Relaxed structures from a DFT study of atomic Si adsorbed on Ir(111) precovered with 7.8 Si per nm²

They can include metastable forms and reference structures, such as a clean host or a free molecule. Learned potentials proposed many of the starting structures, and made any amorphous part.

A slab (Ir96Si9), relaxed in rev-vdW-DF2 with the first 64 atoms held:
105
Lattice="10.9144 0 0 -5.4572 9.4522 0 0 0 25" pbc="T T F"
Ir 1.364 0.788 6
Ir 4.093 0.788 6
Ir 6.822 0.788 6
Ir 9.55 0.788 6
Ir 0 3.151 6
Ir 2.729 3.151 6
Ir 5.457 3.151 6
Ir 8.186 3.151 6
Ir -1.364 5.514 6
Ir 1.364 5.514 6
Ir 4.093 5.514 6
Ir 6.822 5.514 6
Ir -2.729 7.877 6
Ir 0 7.877 6
Ir 2.729 7.877 6
Ir 5.457 7.877 6
Ir 0 0 8.228
Ir 2.729 0 8.228
Ir 5.457 0 8.228
Ir 8.186 0 8.228
Ir -1.364 2.363 8.228
Ir 1.364 2.363 8.228
Ir 4.093 2.363 8.228
Ir 6.822 2.363 8.228
Ir -2.729 4.726 8.228
Ir 0 4.726 8.228
Ir 2.729 4.726 8.228
Ir 5.457 4.726 8.228
Ir -4.093 7.089 8.228
Ir -1.364 7.089 8.228
Ir 1.364 7.089 8.228
Ir 4.093 7.089 8.228
Ir 0 1.575 10.456
Ir 2.729 1.575 10.456
Ir 5.457 1.575 10.456
Ir 8.186 1.575 10.456
Ir -1.364 3.938 10.456
Ir 1.364 3.938 10.456
Ir 4.093 3.938 10.456
Ir 6.822 3.938 10.456
Ir -2.729 6.301 10.456
Ir 0 6.301 10.456
Ir 2.729 6.301 10.456
Ir 5.457 6.301 10.456
Ir -4.093 8.665 10.456
Ir -1.364 8.665 10.456
Ir 1.364 8.665 10.456
Ir 4.093 8.665 10.456
Ir 1.364 0.788 12.684
Ir 4.093 0.788 12.684
Ir 6.822 0.788 12.684
Ir 9.55 0.788 12.684
Ir 0 3.151 12.684
Ir 2.729 3.151 12.684
Ir 5.457 3.151 12.684
Ir 8.186 3.151 12.684
Ir -1.364 5.514 12.684
Ir 1.364 5.514 12.684
Ir 4.093 5.514 12.684
Ir 6.822 5.514 12.684
Ir -2.729 7.877 12.684
Ir 0 7.877 12.684
Ir 2.729 7.877 12.684
Ir 5.457 7.877 12.684
Ir 0.002 0 14.884
Ir 5.454 -0.001 14.884
Ir -1.349 2.359 14.914
Ir 1.365 2.37 14.88
Ir 4.106 2.35 14.891
Ir 6.832 2.366 14.88
Ir -0.005 4.726 14.913
Ir 2.728 4.721 14.89
Ir 5.456 4.724 14.892
Ir 8.189 4.715 14.903
Ir -4.087 7.087 14.884
Ir -1.362 7.076 14.891
Ir 1.371 7.087 14.886
Ir 4.101 7.08 14.899
Ir -2.731 9.444 14.899
Ir 2.723 9.442 14.9
Ir 0.037 1.551 17.112
Ir 5.494 1.566 17.124
Ir 1.385 3.914 17.146
Ir 6.804 3.929 17.124
Ir 5.491 6.293 17.134
Ir -4.107 8.659 17.128
Ir 1.347 8.661 17.127
Ir 2.71 1.573 17.164
Ir 8.162 1.569 17.155
Ir 4.126 3.927 17.18
Ir -2.759 6.306 17.153
Ir 0.033 6.322 17.165
Ir 2.719 6.302 17.16
Ir -1.328 8.657 17.177
Ir 4.128 8.658 17.18
Ir -1.35 3.91 17.355
Si 9.661 2.059 19.031
Si 4.205 2.265 19.003
Si 7.922 4.775 19.043
Si 4.219 7.044 19.008
Si -1.395 7.086 19.037
Si -2.847 9.424 19.004
Si 2.618 9.367 19.009
Si 2.783 4.74 19.056
Si 0.159 4.831 19.093

A slab (Ir96Si8), relaxed in rev-vdW-DF2 with the first 64 atoms held:
104
Lattice="10.9144 0 0 -5.4572 9.4522 0 0 0 25" pbc="T T F"
Ir 1.364 0.788 6
Ir 4.093 0.788 6
Ir 6.822 0.788 6
Ir 9.55 0.788 6
Ir 0 3.151 6
Ir 2.729 3.151 6
Ir 5.457 3.151 6
Ir 8.186 3.151 6
Ir -1.364 5.514 6
Ir 1.364 5.514 6
Ir 4.093 5.514 6
Ir 6.822 5.514 6
Ir -2.729 7.877 6
Ir 0 7.877 6
Ir 2.729 7.877 6
Ir 5.457 7.877 6
Ir 0 0 8.228
Ir 2.729 0 8.228
Ir 5.457 0 8.228
Ir 8.186 0 8.228
Ir -1.364 2.363 8.228
Ir 1.364 2.363 8.228
Ir 4.093 2.363 8.228
Ir 6.822 2.363 8.228
Ir -2.729 4.726 8.228
Ir 0 4.726 8.228
Ir 2.729 4.726 8.228
Ir 5.457 4.726 8.228
Ir -4.093 7.089 8.228
Ir -1.364 7.089 8.228
Ir 1.364 7.089 8.228
Ir 4.093 7.089 8.228
Ir 0 1.575 10.456
Ir 2.729 1.575 10.456
Ir 5.457 1.575 10.456
Ir 8.186 1.575 10.456
Ir -1.364 3.938 10.456
Ir 1.364 3.938 10.456
Ir 4.093 3.938 10.456
Ir 6.822 3.938 10.456
Ir -2.729 6.301 10.456
Ir 0 6.301 10.456
Ir 2.729 6.301 10.456
Ir 5.457 6.301 10.456
Ir -4.093 8.665 10.456
Ir -1.364 8.665 10.456
Ir 1.364 8.665 10.456
Ir 4.093 8.665 10.456
Ir 1.364 0.788 12.684
Ir 4.093 0.788 12.684
Ir 6.822 0.788 12.684
Ir 9.55 0.788 12.684
Ir 0 3.151 12.684
Ir 2.729 3.151 12.684
Ir 5.457 3.151 12.684
Ir 8.186 3.151 12.684
Ir -1.364 5.514 12.684
Ir 1.364 5.514 12.684
Ir 4.093 5.514 12.684
Ir 6.822 5.514 12.684
Ir -2.729 7.877 12.684
Ir 0 7.877 12.684
Ir 2.729 7.877 12.684
Ir 5.457 7.877 12.684
Ir -1.352 2.349 14.9
Ir 4.105 2.349 14.9
Ir 1.373 2.363 14.889
Ir 6.83 2.362 14.889
Ir 0 4.724 14.891
Ir 2.727 4.714 14.898
Ir 5.458 4.724 14.891
Ir 8.184 4.714 14.898
Ir -4.084 7.088 14.889
Ir -1.352 7.074 14.9
Ir 1.373 7.089 14.889
Ir 4.105 7.075 14.9
Ir -2.73 9.44 14.898
Ir 2.727 9.44 14.898
Ir -5.457 9.45 14.891
Ir 0 9.45 14.891
Ir 0.037 1.563 17.13
Ir 5.494 1.564 17.129
Ir 1.35 3.931 17.132
Ir 6.808 3.931 17.13
Ir 0.036 6.29 17.129
Ir 5.495 6.289 17.129
Ir -4.107 8.657 17.13
Ir 1.35 8.658 17.131
Ir 2.709 1.57 17.171
Ir 8.167 1.569 17.168
Ir -1.325 3.926 17.181
Ir 4.131 3.927 17.178
Ir -2.748 6.295 17.17
Ir 2.709 6.296 17.17
Ir -1.326 8.653 17.177
Ir 4.131 8.653 17.179
Si -1.257 2.285 18.996
Si 4.201 2.285 18.995
Si 2.647 4.665 18.996
Si 8.104 4.664 18.996
Si -1.257 7.012 18.995
Si 4.201 7.01 18.995
Si -2.811 9.389 18.995
Si 2.647 9.392 18.995
